Relaxed surfaces of SnSb2Te4 (R-3m)

Miller indices refer to the conventional cell with roughly a = 4.3 Å, c = 83.8 Å. A slab's termination, or an adsorbate's site, needn't be the most stable one. Unless it was free, the lattice is the bulk crystal's, which may come from another functional.

A (0001) slab (4 Sb, 2 Sn and 8 Te atoms), relaxed in r2SCAN+rVV10 with the first 8 atoms held:
14
Lattice="4.338 0 0 -2.169 3.7568 0 0 0 39.2578" pbc="T T F"
Sb 0 0 12.721
Te 2.169 1.252 14.396
Te 0 2.505 17.32
Sb 0 0 18.972
Te 2.169 1.252 20.953
Sn 0 2.505 22.815
Te 0 0 24.719
Sn 2.169 1.252 26.622
Te 0 0 7.158
Sb 2.169 1.252 8.817
Te 0 2.505 10.78
Te 0 2.505 28.469
Sb 0 0 30.465
Te 2.169 1.252 32.095

A (0 1 -1 11) slab (32 Sb, 16 Sn and 64 Te atoms), relaxed in r2SCAN+rVV10:
112
Lattice="8.676 0 0 2.169 31.1169 0 0 0 27.7547" pbc="T T F"
Te 6.587 6.551 7.31
Te 6.5 30.223 7.523
Te 2.112 30.223 7.564
Te 6.571 2.321 7.717
Sb 8.736 4.174 7.736
Sb 4.689 4.509 7.675
Te 2.154 25.644 7.759
Te 6.48 25.641 7.758
Sb 8.652 28.327 7.77
Sb 4.309 28.368 7.772
Te 2.153 2.002 7.919
Sn 4.323 23.608 8.148
Sn 8.655 23.616 8.139
Te 2.16 20.964 8.515
Te 6.497 20.968 8.515
Sn 4.326 18.877 9.143
Sn 8.67 18.882 9.141
Te 2.165 16.48 9.523
Te 6.504 16.469 9.525
Te 4.368 9.235 10.099
Te 8.674 9.23 10.074
Sb 6.525 7.281 10.197
Sb 4.339 14.305 10.294
Sb 8.669 14.29 10.298
Sb 2.188 7.431 10.413
Te 4.371 4.699 10.505
Te 8.72 4.676 10.511
Te 2.169 12.179 10.61
Te 6.506 12.195 10.597
Te 4.329 28.242 10.619
Te 8.659 28.218 10.629
Sb 2.211 2.321 10.704
Sb 2.165 26.159 10.741
Sb 6.492 26.163 10.743
Sb 6.53 2.547 10.94
Te 4.391 0.32 11.136
Te 4.323 23.847 11.098
Te 8.666 23.854 11.087
Te 8.673 0.312 11.174
Sn 6.5 21.588 11.35
Sn 2.16 21.592 11.352
Te 4.332 19.414 12.055
Te 8.668 19.413 12.055
Sn 2.165 17.15 12.373
Sn 6.503 17.15 12.376
Te 4.336 14.934 13.068
Te 8.675 14.935 13.067
Te 2.172 7.479 13.302
Te 6.501 7.486 13.359
Sb 2.17 12.478 13.465
Sb 6.508 12.478 13.466
Sb 4.417 5.483 13.74
Sb 8.595 5.482 13.743
Te 6.508 3.097 13.825
Te 2.172 26.735 13.786
Te 6.502 26.734 13.787
Te 2.168 3.074 13.93
Sb 0.081 0.688 14.012
Sb 4.259 0.687 14.015
Te 4.343 10.553 13.968
Te 8.673 10.552 13.969
Sb 4.337 24.809 14.288
Sb 8.675 24.809 14.29
Te 4.344 29.801 14.396
Te 8.673 29.808 14.453
Te 2.17 22.352 14.687
Te 6.509 22.353 14.687
Sn 4.342 20.137 15.379
Sn 8.68 20.137 15.382
Te 2.178 17.875 15.7
Te 6.513 17.873 15.699
Sn 4.345 15.699 16.405
Sn 8.686 15.695 16.403
Te 4.285 5.85 16.619
Te 8.679 5.858 16.58
Te 2.179 13.433 16.668
Te 6.522 13.44 16.656
Sb 2.146 3.623 16.814
Sb 4.353 11.124 17.012
Sb 8.68 11.128 17.014
Sb 6.465 3.849 17.051
Te 6.516 9.045 17.136
Te 2.187 9.069 17.126
Te 8.676 25.108 17.144
Te 4.305 1.472 17.25
Te 8.632 1.494 17.243
Te 4.339 25.092 17.158
Sb 8.657 29.856 17.342
Sb 2.176 22.997 17.457
Sb 6.506 22.982 17.46
Sb 4.32 30.006 17.557
Te 2.171 28.057 17.681
Te 6.477 28.052 17.656
Te 4.341 20.818 18.23
Te 8.68 20.807 18.231
Sn 2.175 18.405 18.613
Sn 6.519 18.41 18.612
Te 4.348 16.319 19.24
Te 8.685 16.323 19.239
Sn 2.19 13.671 19.616
Sn 6.522 13.679 19.606
Te 6.523 4.168 19.836
Sb 8.616 1.996 20.019
Te 2.105 3.85 20.038
Sb 6.536 8.919 19.983
Sb 2.193 8.96 19.985
Te 4.365 11.646 19.996
Te 8.691 11.643 19.996
Sb 3.987 1.661 20.08
Te 4.345 7.064 20.232
Te 8.733 7.064 20.191
Te 4.258 30.736 20.444

A (0 1 -1 14) slab (16 Sb, 8 Sn and 32 Te atoms), relaxed in r2SCAN+rVV10 with the first 28 atoms held:
56
Lattice="4.338 0 0 0 32.9526 0 0 0 24.4327" pbc="T T F"
Te 2.169 27.891 10.321
Te 0 6.889 10.435
Te 2.169 23.482 10.509
Sb 0 25.826 10.502
Sb 2.169 0.165 10.647
Te 0 2.485 10.626
Sb 2.169 4.805 10.604
Te 2.169 18.961 10.626
Sn 0 21.239 10.578
Sb 0 12.097 10.749
Te 2.169 14.44 10.743
Sn 0 16.683 10.673
Te 0 31.033 10.816
Te 2.169 10.031 10.931
Te 0 25.892 13.502
Te 2.169 4.891 13.616
Te 0 21.483 13.69
Sb 2.169 23.827 13.683
Te 2.169 0.486 13.807
Sb 0 2.806 13.785
Te 0 16.962 13.807
Sn 2.169 19.24 13.759
Sb 0 31.119 13.828
Sb 2.169 10.098 13.93
Te 0 12.442 13.924
Sn 2.169 14.685 13.854
Te 2.169 29.034 13.997
Te 0 8.033 14.112
Te 2.169 8.936 7.318
Te 0 30.059 7.313
Te 0 25.587 7.367
Te 2.169 4.491 7.497
Sn 2.169 23.583 7.525
Sb 2.169 28.167 7.451
Sb 0 7.047 7.554
Te 0 21.04 7.589
Sb 0 2.391 7.736
Te 0 16.518 7.667
Sn 2.169 18.926 7.651
Te 2.169 0.149 7.813
Sb 2.169 14.285 7.847
Te 0 12.138 7.865
Te 0 2.822 16.62
Sb 0 21.639 16.586
Te 2.169 23.786 16.567
Sb 2.169 0.58 16.697
Te 2.169 14.884 16.843
Sn 0 16.997 16.782
Te 2.169 19.406 16.766
Sn 0 12.34 16.908
Sb 2.169 28.877 16.879
Te 0 31.433 16.936
Sb 0 7.756 16.982
Te 2.169 5.865 17.119
Te 2.169 10.337 17.066
Te 0 26.988 17.114

A (01-18) slab (12 Sb, 6 Sn and 24 Te atoms), relaxed in r2SCAN+rVV10:
42
Lattice="4.338 0 0 0 29.6458 0 0 0 25.7798" pbc="T T F"
Te 0 3.866 7.203
Sb 2.169 2.08 7.743
Te 0 28.994 8.061
Te 0 14.055 8.291
Sn 2.169 27.034 8.609
Sb 2.169 12.243 8.824
Te 0 9.591 9.338
Te 0 24.579 9.328
Sn 2.169 22.542 9.945
Sb 2.169 7.526 10.024
Te 2.169 2.39 10.611
Te 0 20.189 10.605
Te 0 5.512 10.766
Sb 0 0.372 11.009
Sb 2.169 18.06 11.378
Te 2.169 12.695 11.647
Te 2.169 27.668 11.588
Te 0 16.013 11.898
Sb 0 10.688 12.164
Sn 0 25.487 12.279
Te 2.169 8.475 12.89
Te 2.169 23.298 12.89
Sn 0 21.108 13.501
Sb 0 6.263 13.616
Te 0 0.937 13.882
Te 2.169 4.255 14.133
Te 2.169 18.928 14.192
Sb 2.169 28.536 14.402
Sb 0 16.579 14.771
Te 0 11.439 15.014
Te 2.169 14.56 15.169
Te 0 26.407 15.174
Sb 2.169 9.424 15.756
Sn 2.169 24.054 15.835
Te 0 7.359 16.441
Te 0 22.017 16.451
Sb 2.169 4.708 16.956
Sn 2.169 19.562 17.171
Te 0 2.895 17.488
Te 0 17.602 17.719
Sb 2.169 14.87 18.037
Te 0 13.084 18.577

A (01-18) slab (12 Sb, 6 Sn and 24 Te atoms), relaxed in r2SCAN+rVV10:
42
Lattice="4.338 0 0 0 29.6458 0 0 0 25.7798" pbc="T T F"
Te 0 3.959 7.349
Sb 2.169 2.163 7.873
Te 0 13.934 8.157
Te 0 29.073 8.16
Sb 2.169 12.132 8.716
Sn 2.169 27.085 8.66
Te 0 9.484 9.293
Te 0 24.639 9.345
Sn 2.169 22.582 9.938
Sb 2.169 7.459 10.041
Te 0 20.235 10.562
Te 2.169 2.407 10.747
Te 0 5.467 10.862
Sb 0 0.379 11.105
Sb 2.169 18.092 11.304
Te 2.169 12.659 11.523
Te 2.169 27.681 11.645
Te 0 16.041 11.784
Sb 0 10.671 12.103
Sn 0 25.491 12.304
Te 2.169 8.475 12.89
Te 2.169 23.298 12.89
Sn 0 21.105 13.475
Sb 0 6.279 13.677
Te 0 0.909 13.996
Te 2.169 18.915 14.135
Te 2.169 4.291 14.257
Sb 2.169 28.504 14.476
Sb 0 16.572 14.675
Te 0 11.483 14.917
Te 2.169 14.543 15.033
Te 0 26.361 15.218
Sb 2.169 9.491 15.739
Sn 2.169 24.014 15.842
Te 0 21.957 16.435
Te 0 7.466 16.486
Sb 2.169 4.819 17.064
Sn 2.169 19.511 17.12
Te 0 3.016 17.622
Te 0 17.523 17.62
Sb 2.169 14.788 17.907
Te 0 12.992 18.431
